Relaxed surfaces of Al4AgNa3O8 (P-4)

Miller indices refer to the conventional cell with roughly a = 5.0 Å, c = 7.7 Å. A slab's termination, or an adsorbate's site, needn't be the most stable one. Unless it was free, the lattice is the bulk crystal's, which may come from another functional.

A (101) slab (3 Ag, 12 Al, 9 Na and 24 O atoms), relaxed in r2SCAN with the first 16 atoms held:
48
Lattice="4.9977 0 0 0 9.3176 0 0 0 26.5441" pbc="T T F"
Na 0 0.638 11.628
Ag 2.499 5.297 11.628
O 0.752 3.758 12.156
O 3.27 8.478 12.158
Na 2.499 2.282 12.673
Na 0 6.971 12.692
O 1.24 0.524 13.602
O 3.77 5.217 13.647
Al 0 3.956 13.737
Al 2.499 8.615 13.737
O 4.246 2.441 14.229
O 1.727 7.128 14.283
Al 0 0.94 14.781
Al 2.499 5.632 14.802
O 1.228 4.41 14.916
O 3.757 9.014 14.904
Na 0.077 3.709 7.532
Ag 2.391 7.372 7.835
O 0.734 6.055 7.893
O 3.396 2.311 7.999
Na 4.917 0.648 8.534
Na 2.536 4.635 8.555
O 1.164 3.118 9.449
Al 0.06 6.552 9.447
O 3.881 7.912 9.376
Al 2.541 2.018 9.476
O 1.813 0.449 9.912
O 4.225 5.108 10.042
Al 4.943 3.581 10.601
O 1.278 7.08 10.633
Al 2.555 8.309 10.551
O 3.707 2.346 10.789
Ag 2.473 2.552 15.738
Na 4.997 7.253 15.752
O 0.782 1.069 16.351
O 3.284 5.812 16.371
Na 4.961 4.325 17.037
Na 2.466 8.944 17.042
O 1.275 7.073 17.839
O 3.915 2.483 17.913
Al 0.074 1.17 17.986
Al 2.524 5.841 17.979
O 1.782 4.317 18.355
O 4.286 8.985 18.352
Al 2.399 2.774 18.626
Al 4.847 7.435 18.694
O 1.413 1.481 19.033
O 3.779 6.217 19.111

A (101) slab (3 Ag, 12 Al, 9 Na and 24 O atoms), relaxed in r2SCAN with the first 16 atoms held:
48
Lattice="4.9977 0 0 0 9.3176 0 0 0 26.5641" pbc="T T F"
O 1.24 0.524 11.628
O 3.77 5.217 11.673
Al 0 3.956 11.763
Al 2.499 8.615 11.763
O 4.246 2.441 12.255
O 1.727 7.128 12.309
Al 0 0.94 12.807
Al 2.499 5.632 12.828
O 1.228 4.41 12.942
O 3.757 9.014 12.93
Ag 2.499 2.616 13.872
Na 0 7.275 13.872
O 0.752 1.077 14.4
O 3.27 5.797 14.402
Na 0 4.291 14.936
Na 2.499 8.919 14.917
O 1.262 3.378 7.416
O 3.669 8.019 7.431
Al 2.33 2.169 7.86
Al 4.755 6.832 7.884
O 1.735 0.642 8.247
O 4.244 5.251 8.167
Al 0.009 3.738 8.556
Al 2.461 8.426 8.603
O 3.783 2.484 8.684
O 1.161 7.246 8.759
Na 4.92 0.637 9.535
Ag 2.412 5.328 9.588
O 0.756 3.759 10.18
O 3.27 8.462 10.185
Na 2.481 2.314 10.799
Na 4.982 7.021 10.841
O 1.235 7.198 15.793
O 3.763 2.539 15.921
Al 0.025 1.306 16.003
Al 2.493 5.969 15.96
O 1.732 4.489 16.535
O 4.295 9.127 16.654
Al 2.518 3 17.134
O 3.785 6.343 17.102
Al 0.073 7.552 17.101
O 1.233 1.781 17.189
Na 4.945 4.519 17.875
Ag 2.454 8.882 17.936
O 0.938 7.503 18.619
O 3.268 3.325 18.667
Na 4.725 1.571 18.928
Na 2.516 5.8 18.929

A (100) slab (6 Ag, 24 Al, 18 Na and 48 O atoms), relaxed in r2SCAN with the first 40 atoms held:
96
Lattice="7.8639 0 0 0 9.9955 0 0 0 29.8006" pbc="T T F"
O 4.894 1.24 11.908
O 4.894 6.238 11.908
O 2.969 3.27 12.395
O 6.849 4.246 12.408
O 2.969 8.268 12.395
O 6.849 9.244 12.408
O 1.015 1.228 12.884
O 1.015 6.225 12.884
Al 0 0 13.635
Na 3.932 0 13.635
Al 1.986 2.499 13.635
Na 5.88 2.499 13.635
Al 0 4.998 13.635
Na 3.932 4.998 13.635
Al 1.986 7.497 13.635
Na 5.88 7.497 13.635
O 1.015 3.77 14.387
O 1.015 8.768 14.387
O 6.849 0.752 14.863
O 2.969 1.727 14.876
O 6.849 5.75 14.863
O 2.969 6.725 14.876
O 4.894 3.757 15.363
O 4.894 8.755 15.363
Na 1.984 0 16.134
Al 5.878 0 16.134
Ag 0 2.499 16.134
Al 3.932 2.499 16.134
Na 1.984 4.998 16.134
Al 5.878 4.998 16.134
Ag 0 7.497 16.134
Al 3.932 7.497 16.134
O 4.894 1.24 16.906
O 4.894 6.238 16.906
O 2.969 3.27 17.393
O 6.849 4.246 17.405
O 2.969 8.268 17.393
O 6.849 9.244 17.405
O 1.015 1.228 17.881
O 1.015 6.225 17.881
Na 6.916 2.387 6.878
Na 6.916 7.385 6.878
O 6.546 4.515 7.375
O 6.546 9.513 7.375
O 0.84 1.376 7.846
O 0.84 6.374 7.846
Al 7.73 0.034 8.499
Na 4.655 4.966 8.501
Al 7.73 5.032 8.499
Na 4.655 9.963 8.501
Al 1.628 2.342 8.982
Al 1.628 7.34 8.982
O 1.082 3.929 9.222
O 1.082 8.927 9.222
O 2.973 1.756 9.849
O 2.973 6.754 9.849
O 6.914 0.745 9.925
O 6.914 5.742 9.925
O 4.868 3.805 10.402
O 4.868 8.803 10.402
Al 5.882 0.009 11.147
Al 3.958 2.518 11.13
Ag 7.612 2.501 11.111
Na 2.027 4.975 11.102
Al 5.882 5.007 11.147
Al 3.958 7.516 11.13
Ag 7.612 7.499 11.111
Na 2.027 9.973 11.102
Al 7.849 0.022 18.624
Al 1.997 2.485 18.641
Al 7.849 5.02 18.624
Al 1.997 7.483 18.641
Na 3.732 0.008 18.652
Na 5.915 2.554 18.679
Na 3.732 5.006 18.652
Na 5.915 7.552 18.679
O 0.908 3.709 19.309
O 0.908 8.707 19.309
O 6.856 0.792 19.844
O 6.856 5.79 19.844
O 3.083 1.85 19.885
O 3.083 6.848 19.885
O 4.981 3.745 20.521
O 4.981 8.743 20.521
Al 5.69 0.228 20.92
Al 5.69 5.226 20.92
Al 3.922 2.552 21.294
Al 3.922 7.55 21.294
Ag 1.337 3.611 21.369
Ag 1.337 8.609 21.369
O 4.904 1.252 22.003
O 4.904 6.25 22.003
O 2.928 3.135 22.628
O 2.928 8.132 22.628
Na 3.183 0.358 23.141
Na 3.183 5.356 23.141

A (110) slab (3 Ag, 12 Al, 9 Na and 24 O atoms), relaxed in r2SCAN with the first 16 atoms held:
48
Lattice="7.0679 0 0 0 7.8639 0 0 0 24.3663" pbc="T T F"
O 3.87 1.015 10.944
O 0.344 4.894 10.98
Na 1.767 1.984 11.311
Al 5.301 1.986 11.311
Al 1.767 5.878 11.311
Na 5.301 5.88 11.311
O 3.19 4.894 11.642
O 6.731 1.015 11.678
O 4.97 2.969 12.734
O 1.4 6.849 12.742
Al 0 0 13.078
Ag 3.534 0 13.078
Na 0 3.932 13.078
Al 3.534 3.932 13.078
O 2.098 2.969 13.422
O 5.668 6.849 13.415
O 0.149 1.042 7.413
O 3.84 4.684 7.536
Na 5.204 2.181 7.557
Na 1.823 5.756 7.673
O 3.15 1.036 8.149
Al 1.551 1.67 8.089
O 6.76 4.952 8.142
Al 5.159 5.553 8.067
O 1.415 2.964 9.224
O 4.902 6.833 9.2
Al 3.519 0.007 9.531
Ag 7.004 0.012 9.466
Na 3.464 3.727 9.573
Al 7.063 3.934 9.554
O 5.616 3.001 9.895
O 2.115 6.867 9.883
O 0.311 1.04 14.465
O 3.845 4.945 14.499
Na 1.712 5.604 14.812
Al 5.28 5.88 14.825
Al 1.721 2.002 14.857
Na 5.228 1.732 14.957
O 6.693 4.906 15.148
O 3.117 1.014 15.28
O 1.397 3.081 16.216
O 4.985 6.965 16.213
Al 6.853 3.656 16.34
Al 3.374 7.551 16.328
Ag 0.093 7.3 16.723
Na 3.458 4.012 16.837
O 5.444 2.965 16.876
O 2.118 6.593 16.884

A (112) slab (4 Ag, 16 Al, 12 Na and 32 O atoms), relaxed in r2SCAN with the first 24 atoms held:
64
Lattice="7.0679 0 0 0 10.5733 0 0 0 25.3511" pbc="T T F"
Na 1.767 9.041 10.943
Al 5.301 9.04 10.942
Al 0 1.124 10.956
Ag 3.534 1.124 10.956
Na 1.767 3.781 10.968
Al 5.301 3.782 10.969
Al 0 6.411 10.956
Na 3.534 6.411 10.956
O 0.336 0.944 12.675
O 4.97 3.563 12.684
O 0.344 6.167 12.667
O 4.934 8.805 12.655
O 3.197 0.453 13.222
O 2.098 3.103 13.197
O 3.19 5.724 13.16
O 2.134 8.355 13.155
Al 1.767 1.42 13.597
Na 5.301 1.419 13.596
Na 0 4.049 13.584
Al 3.534 4.049 13.584
Al 1.767 6.677 13.571
Na 5.301 6.678 13.572
Ag 0 9.335 13.584
Al 3.534 9.335 13.584
Na 0.387 8.655 6.827
O 0.291 0.192 7.43
Ag 0.395 3.963 7.388
O 0.169 6.066 7.419
O 2.212 7.891 7.831
O 2.003 2.547 7.898
O 3.136 5.28 7.931
O 3.26 0.068 7.998
Al 1.634 0.835 8.249
Na 5.446 0.771 8.307
Al 1.678 6.284 8.286
Na 5.252 6.151 8.397
Al 3.104 3.689 8.488
Al 3.207 9.043 8.512
O 1.434 0.629 10.037
O 3.894 3.333 9.953
O 1.46 5.967 10.033
O 3.931 8.5 9.955
O 5.634 0.159 10.578
O 6.708 2.803 10.595
O 5.616 5.471 10.586
O 6.718 8.083 10.59
O 3.961 3.538 15.23
O 3.956 9.286 15.245
O 1.405 1.207 15.329
O 5.888 5.637 15.347
O 1.526 6.484 15.355
Al 6.974 6.834 15.804
O 6.729 8.509 15.874
Na 3.566 1.303 16.062
Al 7.015 1.604 16.114
O 5.724 0.532 16.269
O 6.688 3.247 16.266
Al 5.229 4.267 16.253
Al 5.268 9.381 16.409
Na 2.377 4.629 16.612
Na 2.489 8.408 16.645
O 4.418 4.756 17.689
Ag 4.651 6.768 17.924
O 4.56 8.8 17.865
